Relaxed structures from a DFT study of randomly placed Cr atoms on Si sites in Cr3Si (Pm-3n); 6.2 per 100 lattice sites, or 25% of the Si sites

They can include metastable forms, forms that only their symmetry keeps from distorting, and reference structures, such as a clean host or a free molecule. Many lattices were held, and may come from another functional. Learned potentials proposed many of the starting structures, and made any amorphous part.

A periodic cell (156 Cr and 36 Si atoms), relaxed in PBEsol with the lattice free:
192
Lattice="0.0007 -8.9346 -8.9349 0.0006 -8.9334 8.9337 -13.4 0.001 0.0001" pbc="T T T"
Si -11.171 -11.162 -6.697
Si -6.704 -11.158 -6.7
Cr -12.303 -8.936 -6.71
Cr -10.039 -8.933 -6.713
Cr -7.819 -8.934 -6.71
Cr -5.578 -8.922 -6.703
Cr -3.345 -8.921 -6.71
Cr -1.121 -8.933 -6.712
Si -11.17 -6.711 -6.705
Cr -6.715 -6.698 -6.696
Cr -13.395 -11.166 -5.574
Cr -8.946 -11.172 -5.582
Cr -4.461 -11.176 -5.584
Cr -13.393 -6.7 -5.579
Cr -8.948 -6.703 -5.579
Cr -4.468 -6.696 -5.598
Cr -4.462 -13.4 -4.464
Cr -11.156 -12.288 -4.464
Cr -6.706 -12.289 -4.473
Cr -2.227 -12.279 -4.473
Cr -2.243 -10.062 -4.486
Cr -11.156 -10.044 -4.464
Cr -6.704 -10.049 -4.477
Si -8.929 -8.94 -4.468
Si -4.471 -8.93 -4.464
Si -0.002 -8.934 -4.472
Cr -11.157 -7.82 -4.456
Cr -6.703 -7.811 -4.472
Cr -2.237 -7.828 -4.479
Cr -11.167 -5.579 -4.463
Cr -6.702 -5.583 -4.472
Cr -2.233 -5.576 -4.472
Cr -8.928 -4.483 -4.461
Cr -8.936 -11.17 -3.351
Cr -4.462 -11.162 -3.352
Cr -8.927 -6.703 -3.354
Cr -0.01 -11.166 -3.34
Cr -4.465 -6.695 -3.349
Cr -0.006 -6.701 -3.349
Si -11.169 -15.628 -2.232
Si -6.697 -15.629 -2.23
Si -2.231 -15.636 -2.228
Cr -12.288 -13.398 -2.242
Cr -10.05 -13.4 -2.236
Cr -7.814 -13.393 -2.237
Cr -5.577 -13.396 -2.24
Cr -3.35 -13.406 -2.238
Cr -1.114 -13.4 -2.243
Cr -11.168 -11.169 -2.236
Si -6.701 -11.166 -2.238
Cr -2.244 -11.163 -2.227
Cr -12.281 -8.943 -2.237
Cr -10.064 -8.936 -2.226
Cr -7.821 -8.942 -2.221
Cr -5.579 -8.938 -2.23
Cr -3.346 -8.932 -2.22
Cr -1.105 -8.934 -2.222
Cr -11.168 -6.697 -2.239
Si -6.697 -6.705 -2.236
Si -2.232 -6.699 -2.241
Cr -12.276 -4.46 -2.24
Cr -10.05 -4.464 -2.227
Cr -7.818 -4.466 -2.226
Cr -5.59 -4.461 -2.238
Cr -3.349 -4.465 -2.233
Cr -1.114 -4.465 -2.237
Si -11.174 -2.232 -2.228
Si -6.697 -2.232 -2.231
Cr -8.928 -15.638 -1.12
Cr -4.468 -15.631 -1.112
Cr -0.005 -15.64 -1.112
Cr -8.927 -11.175 -1.12
Cr -4.468 -11.177 -1.124
Cr -0.001 -11.177 -1.125
Cr -13.393 -6.692 -1.115
Cr -8.934 -6.694 -1.125
Cr -4.466 -6.69 -1.105
Cr -8.932 -2.226 -1.133
Cr -4.462 -2.234 -1.116
Cr -0.007 -2.229 -1.111
Cr -11.168 -16.756 -0.01
Cr -2.234 -16.76 0
Cr -6.699 -16.749 -0.001
Cr -11.17 -14.513 -0.013
Cr -6.701 -14.523 -0.002
Cr -2.23 -14.517 -0.003
Si -8.935 -13.402 -0.004
Si -4.464 -13.4 0.001
Si 0 -13.405 0.001
Cr -11.169 -12.28 -0.003
Cr -6.695 -12.286 0.009
Cr -2.23 -12.275 0.012
Cr -6.694 -10.052 0.004
Cr -11.159 -10.047 -0.009
Cr -2.232 -10.039 0.009
Cr -13.39 -8.932 -0.004
Si -8.925 -8.931 0.007
Cr -4.47 -8.94 0.004
Cr -11.162 -7.818 -0.008
Cr -6.685 -7.81 -0.003
Cr -2.243 -7.829 0.001
Cr -11.169 -5.589 0
Cr -6.689 -5.587 0.003
Cr -2.232 -5.587 0.003
Si -8.928 -4.464 0.006
Cr -4.461 -4.456 -0.004
Si 0 -4.467 0.001
Cr -11.169 -3.354 -0.002
Cr -6.701 -3.348 0.002
Cr -2.229 -3.347 -0.001
Cr -11.168 -1.113 -0.003
Cr -6.695 -1.115 0.004
Cr -2.241 -1.113 0.008
Cr -13.395 -15.635 1.112
Cr -8.939 -15.637 1.118
Cr -4.469 -15.628 1.125
Cr -13.393 -11.165 1.101
Cr -8.943 -11.17 1.129
Cr -4.463 -11.164 1.11
Cr -13.382 -6.705 1.112
Cr -8.94 -6.698 1.126
Cr -4.467 -6.691 1.115
Cr -13.394 -2.232 1.117
Cr -8.944 -2.232 1.116
Cr -4.468 -2.245 1.116
Cr -2.223 -15.628 2.232
Cr -12.286 -13.41 2.24
Cr -10.04 -13.409 2.232
Cr -7.82 -13.406 2.231
Cr -5.584 -13.407 2.24
Cr -3.357 -13.413 2.243
Cr -1.111 -13.409 2.24
Si -11.171 -11.173 2.233
Si -6.696 -11.173 2.232
Si -2.229 -11.176 2.237
Cr -12.276 -8.934 2.244
Cr -10.055 -8.932 2.235
Cr -7.806 -8.931 2.227
Cr -5.595 -8.936 2.241
Cr -3.337 -8.932 2.229
Cr -1.118 -8.93 2.23
Si -11.165 -6.693 2.236
Si -6.703 -6.696 2.236
Si -2.223 -6.703 2.238
Cr -12.286 -4.462 2.236
Cr -10.049 -4.462 2.229
Cr -7.803 -4.461 2.231
Cr -5.571 -4.459 2.238
Cr -3.355 -4.47 2.233
Cr -1.124 -4.468 2.234
Cr -2.237 -2.242 2.226
Cr -4.458 -11.155 3.343
Cr 0.001 -11.16 3.344
Cr -13.39 -6.708 3.344
Cr -8.94 -6.703 3.348
Cr -4.465 -6.697 3.339
Cr -8.938 -11.165 3.362
Si -13.397 -13.389 4.469
Si -4.469 -13.387 4.472
Cr -11.157 -12.287 4.471
Cr -6.71 -12.281 4.461
Cr -2.23 -12.287 4.461
Cr -11.156 -10.054 4.475
Cr -6.705 -10.055 4.464
Cr -2.236 -10.053 4.469
Si -13.398 -8.936 4.462
Cr -8.928 -8.924 4.462
Si -4.467 -8.929 4.458
Cr -11.161 -7.815 4.476
Cr -6.697 -7.808 4.473
Cr -2.234 -7.811 4.476
Cr -11.159 -5.584 4.472
Cr -6.708 -5.588 4.471
Cr -2.23 -5.568 4.474
Si -13.392 -4.476 4.463
Si -8.931 -4.474 4.463
Cr -8.932 -11.166 5.573
Cr -4.458 -11.161 5.594
Cr -0.01 -11.16 5.585
Cr -8.933 -6.707 5.584
Cr -4.467 -6.701 5.583
Cr -0.002 -6.713 5.583
Si -2.23 -11.162 6.702
Cr -12.279 -8.934 6.695
Cr -10.05 -8.93 6.701
Cr -7.816 -8.933 6.698
Cr -5.59 -8.935 6.691
Cr -3.35 -8.931 6.69
Cr -1.114 -8.933 6.691
Si -8.933 -8.936 8.927
Si -4.47 -8.933 8.924
Si 0 -8.937 8.923

A periodic cell (156 Cr and 36 Si atoms), relaxed in PBEsol with the lattice free:
192
Lattice="4.4653 -8.9338 4.4667 13.3996 4.4671 -0.0033 -0.0025 4.4648 13.3987" pbc="T T T"
Cr 8.94 2.238 1.106
Cr 13.397 2.232 1.099
Si 2.221 -2.24 2.233
Si 6.695 -2.232 2.245
Cr 1.118 0.003 2.237
Cr 3.355 0.001 2.237
Cr 5.575 -0.008 2.234
Cr 7.816 -0.004 2.228
Cr 10.044 0.011 2.233
Cr 12.287 0.006 2.23
Cr 14.505 -0.011 2.234
Cr 6.695 2.228 2.225
Si 11.167 2.24 2.231
Cr 12.287 4.471 2.231
Cr 4.452 -2.233 3.349
Cr 8.942 -2.237 3.349
Cr 13.399 2.236 3.349
Cr 13.391 -2.225 3.352
Cr 4.465 2.222 3.353
Cr 8.936 2.236 3.352
Si 4.463 -8.931 4.473
Cr 6.694 -7.825 4.457
Cr 6.685 -5.59 4.463
Cr 11.165 -5.574 4.479
Si 4.459 -4.463 4.472
Si 8.921 -4.465 4.468
Si 13.398 -4.463 4.462
Cr 6.685 -3.359 4.465
Cr 15.636 -3.359 4.459
Cr 2.23 -3.349 4.469
Cr 11.165 -3.341 4.47
Cr 2.228 -1.124 4.467
Cr 6.689 -1.101 4.467
Cr 11.168 -1.125 4.463
Cr 15.632 -1.11 4.463
Si 4.456 -0.007 4.472
Si 8.929 0.002 4.463
Si 13.403 0.008 4.468
Cr 2.227 1.121 4.47
Cr 6.694 1.131 4.463
Cr 11.174 1.101 4.454
Cr 6.701 3.343 4.455
Cr 11.176 3.359 4.457
Si 13.403 4.47 4.463
Cr 4.466 -6.696 5.579
Cr 8.914 -6.696 5.585
Cr 4.457 -2.236 5.583
Cr 8.933 -2.238 5.589
Cr 13.391 -2.228 5.573
Cr 4.467 2.225 5.582
Cr 8.927 2.24 5.586
Cr 13.406 2.238 5.576
Si 6.691 -6.701 6.702
Cr 3.345 -4.473 6.703
Cr 5.579 -4.465 6.708
Cr 7.823 -4.466 6.707
Cr 10.057 -4.467 6.702
Cr 12.271 -4.462 6.704
Cr 14.503 -4.461 6.699
Si 2.232 -2.236 6.702
Si 6.692 -2.238 6.691
Cr 11.155 -2.221 6.712
Si 15.628 -2.236 6.689
Cr 1.115 -0.003 6.698
Cr 3.351 -0.007 6.704
Cr 5.584 -0.008 6.711
Cr 7.817 -0.007 6.698
Cr 10.046 0.009 6.695
Cr 12.282 0.005 6.702
Cr 14.511 -0.003 6.697
Si 2.229 2.225 6.705
Cr 6.704 2.229 6.702
Si 11.174 2.235 6.684
Cr 7.812 4.468 6.693
Cr 10.047 4.463 6.691
Cr 12.282 4.461 6.695
Cr 4.459 -6.704 7.813
Cr 4.455 -2.242 7.815
Cr 8.929 -2.237 7.824
Cr 13.405 -2.229 7.807
Cr 4.454 2.229 7.814
Cr 8.946 2.237 7.821
Cr 13.408 2.233 7.81
Cr 13.4 6.702 7.825
Cr 6.692 -5.585 8.932
Si 4.466 -4.473 8.93
Cr 8.943 -4.477 8.937
Si 13.406 -4.46 8.93
Cr 6.701 -3.353 8.933
Cr 11.16 -3.357 8.927
Cr 15.639 -3.348 8.929
Cr 2.232 -1.115 8.935
Cr 6.703 -1.123 8.934
Cr 11.164 -1.119 8.925
Cr 15.634 -1.114 8.929
Si 4.469 -0.007 8.937
Cr 8.934 -0.003 8.92
Si 13.398 0.001 8.931
Cr 2.231 1.108 8.936
Cr 6.707 1.119 8.928
Cr 11.164 1.12 8.927
Cr 15.634 1.114 8.928
Cr 6.715 3.336 8.935
Cr 2.226 3.351 8.941
Cr 11.162 3.357 8.932
Si 4.47 4.466 8.927
Cr 8.929 4.472 8.929
Si 13.399 4.461 8.922
Cr 11.171 5.586 8.919
Cr 8.926 -2.226 10.044
Cr 13.411 -2.232 10.045
Cr 8.935 2.221 10.04
Cr 13.407 2.229 10.042
Cr 4.463 -6.704 10.051
Cr 4.461 -2.245 10.051
Cr 4.465 2.234 10.052
Cr 13.398 6.699 10.056
Cr 12.285 4.477 11.15
Cr 5.583 -4.477 11.153
Cr 7.819 -4.484 11.158
Cr 10.059 -4.479 11.173
Si 6.691 -2.245 11.167
Si 11.17 -2.234 11.161
Si 15.64 -2.232 11.158
Cr 3.345 -0.005 11.163
Cr 5.589 -0.002 11.162
Cr 7.823 -0.005 11.173
Cr 10.041 0.002 11.167
Cr 12.269 0.001 11.156
Cr 14.521 0.005 11.156
Cr 16.748 0.002 11.154
Cr 2.24 2.228 11.167
Si 6.7 2.232 11.172
Si 11.176 2.24 11.159
Si 15.631 2.236 11.165
Cr 3.337 4.461 11.16
Cr 5.573 4.462 11.165
Cr 7.818 4.477 11.163
Cr 10.051 4.474 11.156
Cr 14.512 4.472 11.158
Cr 11.152 6.701 11.164
Cr 4.467 -2.241 12.288
Cr 8.923 -2.234 12.272
Cr 13.414 -2.232 12.282
Cr 4.46 2.226 12.285
Cr 8.936 2.228 12.273
Cr 13.4 2.232 12.285
Cr 8.931 6.695 12.284
Cr 13.394 6.695 12.269
Si 4.462 -4.469 13.392
Cr 6.695 -3.348 13.408
Cr 11.168 -3.348 13.394
Cr 6.691 -1.123 13.404
Cr 11.167 -1.116 13.396
Cr 15.626 -1.123 13.396
Si 4.463 -0.002 13.399
Cr 8.931 -0.008 13.408
Si 13.399 0 13.385
Cr 2.234 1.119 13.4
Cr 6.693 1.113 13.41
Cr 11.171 1.118 13.397
Cr 15.628 1.107 13.392
Cr 6.698 3.349 13.41
Cr 11.162 3.349 13.392
Cr 2.226 3.354 13.398
Cr 15.634 3.356 13.389
Cr 4.463 4.469 13.396
Si 8.93 4.461 13.392
Si 13.401 4.465 13.394
Cr 6.694 5.579 13.407
Cr 11.168 5.58 13.4
Cr 11.167 7.822 13.395
Cr 4.459 -2.237 14.513
Cr 8.929 -2.24 14.524
Cr 13.401 -2.233 14.509
Cr 4.444 2.235 14.51
Cr 8.937 2.231 14.515
Cr 13.397 2.238 14.509
Cr 5.586 -4.478 15.638
Cr 6.7 -2.229 15.636
Si 11.165 -2.23 15.638
Cr 3.348 -0.015 15.634
Cr 5.579 -0.002 15.635
Cr 7.814 0.012 15.63
Cr 10.038 -0.003 15.628
Cr 12.284 -0.001 15.622
Cr 14.509 0.008 15.628
Cr 16.755 0 15.629
Cr 11.159 2.231 15.622
Si 15.626 2.229 15.626
Cr 4.456 -2.227 16.749
Cr 8.931 -2.234 16.751

A periodic cell (156 Cr and 36 Si atoms), relaxed in PBEsol with the lattice free:
192
Lattice="0.0014 -8.9356 -8.9361 0.0013 -8.9347 8.9352 -13.4007 -4.4656 -0.0001" pbc="T T T"
Cr -8.94 -11.175 -7.817
Cr -4.46 -11.168 -7.822
Cr -12.276 -13.404 -6.701
Cr -10.038 -13.4 -6.693
Cr -7.823 -13.404 -6.71
Si -11.172 -11.152 -6.703
Cr -6.706 -11.179 -6.701
Si -2.238 -11.167 -6.708
Cr -5.592 -8.936 -6.703
Cr -3.359 -8.932 -6.7
Cr -1.118 -8.928 -6.708
Cr -8.94 -11.171 -5.585
Cr -4.465 -11.167 -5.584
Cr -0.006 -11.171 -5.574
Cr 0 -6.7 -5.58
Cr -11.172 -16.751 -4.463
Cr -11.176 -14.508 -4.462
Cr -6.69 -14.514 -4.477
Cr -8.927 -13.399 -4.46
Si -4.457 -13.405 -4.477
Cr -11.172 -12.291 -4.463
Cr -6.696 -12.295 -4.47
Cr -2.222 -12.282 -4.472
Cr -11.176 -10.061 -4.465
Cr -2.22 -10.053 -4.472
Cr -6.704 -10.045 -4.482
Si -8.939 -8.93 -4.464
Si -4.463 -8.932 -4.465
Cr -0.002 -8.931 -4.462
Cr -6.7 -7.82 -4.475
Cr -2.233 -7.823 -4.47
Cr -2.23 -5.58 -4.469
Si -0.002 -4.466 -4.464
Cr -8.917 -15.637 -3.352
Cr -4.468 -15.647 -3.35
Cr -4.465 -11.163 -3.357
Cr -0.002 -11.17 -3.364
Cr -4.475 -6.694 -3.353
Cr -8.927 -11.159 -3.348
Cr -8.92 -6.698 -3.342
Cr -0.003 -6.695 -3.348
Cr -12.286 -17.866 -2.228
Cr -10.046 -17.866 -2.242
Cr -7.815 -17.873 -2.244
Si -11.161 -15.639 -2.218
Cr -6.701 -15.629 -2.247
Si -2.237 -15.639 -2.233
Cr -12.282 -13.409 -2.232
Cr -10.052 -13.409 -2.239
Cr -7.819 -13.4 -2.236
Cr -5.576 -13.397 -2.237
Cr -3.348 -13.412 -2.242
Cr -1.107 -13.415 -2.235
Cr -11.162 -11.174 -2.237
Si -6.69 -11.167 -2.233
Cr -2.222 -11.171 -2.25
Cr -12.278 -8.931 -2.226
Cr -10.055 -8.929 -2.232
Cr -7.824 -8.938 -2.226
Cr -5.578 -8.938 -2.225
Cr -3.346 -8.929 -2.236
Cr -1.114 -8.925 -2.235
Si -11.174 -6.699 -2.243
Si -6.697 -6.7 -2.238
Si -2.236 -6.698 -2.233
Cr -5.584 -4.462 -2.233
Cr -3.352 -4.471 -2.233
Cr -1.115 -4.472 -2.227
Cr -8.915 -15.63 -1.111
Cr -4.475 -15.639 -1.114
Cr 0 -15.637 -1.126
Cr -8.931 -11.173 -1.123
Cr -4.451 -11.168 -1.112
Cr -0.016 -11.168 -1.117
Cr -8.927 -6.697 -1.105
Cr -4.466 -6.698 -1.121
Cr -0.001 -6.7 -1.126
Cr -0.016 -2.233 -1.121
Cr -11.169 -21.216 -0.009
Cr -11.163 -18.989 -0.002
Cr -6.7 -18.98 0.002
Si -8.932 -17.87 -0.002
Si -4.461 -17.875 -0.003
Cr -11.161 -16.765 0.003
Cr -2.23 -16.759 0.001
Cr -6.696 -16.746 0.005
Cr -11.165 -14.506 0.005
Cr -6.697 -14.532 0.004
Cr -2.233 -14.503 0.006
Si -8.934 -13.399 0.003
Si -4.466 -13.401 -0.002
Si 0.003 -13.407 0.004
Cr -11.164 -12.276 0.005
Cr -6.704 -12.294 0.005
Cr -2.23 -12.275 0.002
Cr -11.17 -10.055 0
Cr -2.234 -10.063 0.002
Cr -6.703 -10.045 0.003
Cr -8.941 -8.942 -0.001
Si -4.47 -8.928 -0.001
Si 0.001 -8.929 0.002
Cr -11.159 -7.818 -0.015
Cr -6.707 -7.812 0.001
Cr -2.236 -7.83 0.004
Cr -11.161 -5.584 -0.014
Cr -6.706 -5.585 0
Cr -2.234 -5.58 0.001
Si -13.398 -4.472 0.006
Cr -8.938 -4.453 -0.003
Si -4.466 -4.47 -0.003
Si 0.001 -4.461 0.002
Cr -6.692 -3.351 -0.001
Cr -2.236 -3.35 -0.009
Cr -2.233 -1.116 -0.009
Cr -13.394 -20.105 1.118
Cr -8.927 -15.63 1.114
Cr -4.475 -15.639 1.11
Cr -13.394 -11.165 1.118
Cr -8.94 -11.167 1.115
Cr -4.447 -11.165 1.114
Cr -0.007 -11.168 1.117
Cr -8.932 -6.694 1.109
Cr -4.459 -6.7 1.116
Cr -0.01 -2.235 1.132
Cr -7.803 -17.865 2.235
Cr -12.292 -17.849 2.234
Cr -10.035 -17.849 2.236
Si -11.167 -15.634 2.237
Cr -6.697 -15.628 2.238
Si -2.236 -15.635 2.232
Cr -12.292 -13.42 2.235
Cr -10.043 -13.415 2.242
Cr -7.815 -13.4 2.24
Cr -5.573 -13.392 2.237
Cr -3.353 -13.409 2.24
Cr -1.118 -13.403 2.236
Si -11.168 -11.181 2.236
Si -6.695 -11.174 2.234
Cr -2.234 -11.173 2.24
Cr -12.28 -8.933 2.226
Cr -10.055 -8.937 2.232
Cr -7.812 -8.947 2.229
Cr -5.579 -8.947 2.224
Cr -3.346 -8.934 2.233
Cr -1.12 -8.935 2.237
Si -11.169 -6.701 2.232
Si -6.69 -6.708 2.23
Si -2.228 -6.703 2.233
Cr -5.589 -4.466 2.224
Cr -3.346 -4.468 2.232
Cr -1.115 -4.472 2.227
Cr -8.934 -15.632 3.349
Cr -4.473 -15.633 3.348
Cr -8.936 -11.168 3.346
Cr -8.924 -6.7 3.34
Cr -13.394 -11.166 3.356
Cr -4.459 -11.166 3.35
Cr -0.001 -11.168 3.351
Cr -4.467 -6.708 3.352
Cr -11.173 -16.756 4.476
Cr -11.173 -14.509 4.477
Cr -6.697 -14.516 4.462
Si -8.933 -13.399 4.468
Si -4.463 -13.401 4.474
Cr -11.173 -12.278 4.468
Cr -6.693 -12.293 4.465
Cr -2.233 -12.283 4.466
Cr -11.166 -10.058 4.469
Cr -2.232 -10.054 4.468
Cr -6.697 -10.044 4.469
Cr -13.394 -8.939 4.472
Si -8.935 -8.933 4.457
Si -4.464 -8.937 4.463
Si 0 -8.936 4.472
Cr -6.698 -7.815 4.463
Cr -2.225 -7.823 4.461
Cr -2.227 -5.576 4.46
Cr -8.93 -11.174 5.591
Cr -4.458 -11.169 5.576
Cr -0.013 -11.169 5.577
Cr -0.001 -6.708 5.585
Cr -12.277 -13.405 6.708
Cr -10.052 -13.401 6.695
Cr -7.82 -13.393 6.701
Cr -11.163 -11.164 6.704
Si -6.692 -11.162 6.699
Si -2.236 -11.167 6.696
Cr -5.576 -8.937 6.695
Cr -3.359 -8.926 6.699
Cr -1.114 -8.928 6.709
Cr -8.922 -11.169 7.821
Cr -4.463 -11.168 7.822

A periodic cell (144 Cr and 48 Si atoms), relaxed in PBEsol with the lattice free:
192
Lattice="-0.0001 -8.9172 -8.9179 0 -8.9176 8.9183 -13.3751 0 -0.0001" pbc="T T T"
Cr -12.261 -8.917 -6.688
Cr -10.031 -8.918 -6.688
Cr -7.803 -8.917 -6.688
Cr -5.573 -8.918 -6.688
Cr -3.345 -8.917 -6.688
Cr -1.114 -8.918 -6.688
Si -11.146 -6.688 -6.689
Si -6.687 -6.688 -6.689
Si -2.229 -6.687 -6.689
Cr -8.916 -11.147 -5.574
Cr -4.458 -11.147 -5.574
Cr 0 -11.147 -5.573
Cr -8.916 -6.688 -5.574
Cr -4.458 -6.688 -5.574
Cr 0 -6.688 -5.574
Cr -11.146 -12.261 -4.458
Cr -6.688 -12.261 -4.458
Cr -2.229 -12.261 -4.458
Cr -11.146 -10.032 -4.459
Cr -6.688 -10.032 -4.459
Cr -2.229 -10.032 -4.459
Si -8.917 -8.917 -4.459
Si -4.458 -8.917 -4.459
Si 0 -8.917 -4.459
Cr -11.146 -7.803 -4.458
Cr -6.688 -7.803 -4.459
Cr -2.229 -7.803 -4.458
Cr -11.146 -5.573 -4.459
Cr -6.688 -5.573 -4.459
Cr -2.229 -5.573 -4.459
Si -8.917 -4.458 -4.459
Si -4.458 -4.458 -4.459
Si 0 -4.458 -4.459
Cr -8.916 -11.147 -3.345
Cr -4.458 -11.147 -3.345
Cr 0 -11.147 -3.344
Cr -8.916 -6.689 -3.345
Cr -4.458 -6.689 -3.345
Cr 0 -6.689 -3.345
Cr -12.261 -13.376 -2.229
Cr -10.031 -13.377 -2.229
Cr -7.803 -13.376 -2.229
Cr -5.573 -13.377 -2.229
Cr -3.344 -13.376 -2.229
Cr -1.114 -13.376 -2.229
Si -11.146 -11.146 -2.23
Si -6.687 -11.146 -2.23
Si -2.229 -11.146 -2.229
Cr -12.261 -8.917 -2.229
Cr -10.031 -8.918 -2.229
Cr -7.803 -8.917 -2.229
Cr -5.573 -8.918 -2.229
Cr -3.345 -8.917 -2.229
Cr -1.114 -8.918 -2.229
Si -11.145 -6.688 -2.23
Si -6.687 -6.687 -2.23
Si -2.229 -6.687 -2.23
Cr -12.261 -4.459 -2.229
Cr -10.031 -4.459 -2.229
Cr -7.803 -4.459 -2.229
Cr -5.573 -4.459 -2.229
Cr -3.345 -4.459 -2.229
Cr -1.114 -4.459 -2.229
Si -11.146 -2.229 -2.23
Si -6.687 -2.229 -2.23
Si -2.229 -2.229 -2.23
Cr -8.916 -15.606 -1.115
Cr -4.458 -15.606 -1.115
Cr 0 -15.606 -1.114
Cr -8.916 -11.147 -1.115
Cr -4.458 -11.147 -1.115
Cr 0 -11.147 -1.114
Cr -8.916 -6.688 -1.115
Cr -4.458 -6.688 -1.115
Cr 0 -6.688 -1.115
Cr -8.916 -2.23 -1.115
Cr -4.458 -2.23 -1.115
Cr 0 -2.23 -1.115
Cr -11.146 -16.72 0.001
Cr -6.688 -16.72 0.001
Cr -2.229 -16.72 0.001
Cr -11.146 -14.491 0
Cr -6.688 -14.491 0
Cr -2.229 -14.491 0
Si -8.917 -13.376 0
Si -4.458 -13.376 0
Si 0 -13.376 0
Cr -11.146 -12.261 0.001
Cr -6.688 -12.261 0.001
Cr -2.229 -12.261 0.001
Cr -11.146 -10.032 0
Cr -6.688 -10.032 0
Cr -2.229 -10.032 0
Si -8.917 -8.917 0
Si -4.458 -8.917 0
Si 0 -8.917 0
Cr -11.146 -7.803 0.001
Cr -6.688 -7.803 0.001
Cr -2.229 -7.803 0.001
Cr -11.146 -5.573 0
Cr -6.688 -5.573 0
Cr -2.229 -5.573 0
Si -8.917 -4.458 0
Si -4.458 -4.458 0
Si 0 -4.458 0
Cr -11.146 -3.344 0.001
Cr -6.688 -3.344 0
Cr -2.229 -3.344 0.001
Cr -11.146 -1.115 0
Cr -6.688 -1.115 0
Cr -2.229 -1.114 0
Si -8.917 0 0
Si -4.458 0.001 0
Si 0 0 0
Cr -8.916 -15.606 1.114
Cr -4.458 -15.606 1.114
Cr 0 -15.606 1.115
Cr -8.916 -11.148 1.114
Cr -4.458 -11.147 1.114
Cr 0 -11.147 1.114
Cr -8.916 -6.689 1.114
Cr -4.458 -6.689 1.114
Cr 0 -6.689 1.114
Cr -8.916 -2.23 1.114
Cr -4.458 -2.23 1.114
Cr 0 -2.23 1.114
Cr -12.261 -13.376 2.23
Cr -10.031 -13.377 2.23
Cr -7.803 -13.376 2.23
Cr -5.573 -13.377 2.23
Cr -3.344 -13.376 2.23
Cr -1.114 -13.377 2.23
Si -11.146 -11.146 2.229
Si -6.687 -11.146 2.229
Si -2.229 -11.146 2.229
Cr -12.261 -8.918 2.23
Cr -10.031 -8.918 2.23
Cr -7.803 -8.918 2.23
Cr -5.573 -8.918 2.23
Cr -3.344 -8.917 2.23
Cr -1.114 -8.918 2.23
Si -11.145 -6.688 2.229
Si -6.687 -6.688 2.229
Si -2.229 -6.687 2.229
Cr -12.261 -4.459 2.23
Cr -10.031 -4.459 2.23
Cr -7.803 -4.459 2.23
Cr -5.573 -4.459 2.23
Cr -3.345 -4.459 2.23
Cr -1.114 -4.459 2.23
Si -11.146 -2.229 2.229
Si -6.687 -2.229 2.229
Si -2.229 -2.229 2.229
Cr -8.916 -11.147 3.344
Cr -4.458 -11.147 3.344
Cr 0 -11.147 3.344
Cr -8.916 -6.688 3.344
Cr -4.458 -6.688 3.344
Cr 0 -6.688 3.344
Cr -11.146 -12.262 4.46
Cr -6.688 -12.262 4.46
Cr -2.229 -12.261 4.46
Cr -11.146 -10.032 4.459
Cr -6.688 -10.032 4.459
Cr -2.229 -10.032 4.459
Si -8.917 -8.917 4.459
Si -4.458 -8.917 4.459
Si 0 -8.917 4.459
Cr -11.146 -7.803 4.46
Cr -6.688 -7.803 4.46
Cr -2.229 -7.803 4.46
Cr -11.146 -5.573 4.459
Cr -6.688 -5.573 4.459
Cr -2.229 -5.573 4.459
Si -8.917 -4.458 4.459
Si -4.458 -4.458 4.459
Si 0 -4.458 4.459
Cr -8.916 -11.148 5.573
Cr -4.458 -11.148 5.573
Cr 0 -11.148 5.573
Cr -8.916 -6.689 5.573
Cr -4.458 -6.689 5.573
Cr 0 -6.689 5.573
Cr -12.261 -8.918 6.689
Cr -10.031 -8.918 6.689
Cr -7.803 -8.918 6.689
Cr -5.573 -8.918 6.689
Cr -3.344 -8.918 6.689
Cr -1.114 -8.918 6.689
Si -11.146 -6.688 6.688
Si -6.687 -6.688 6.688
Si -2.229 -6.688 6.688
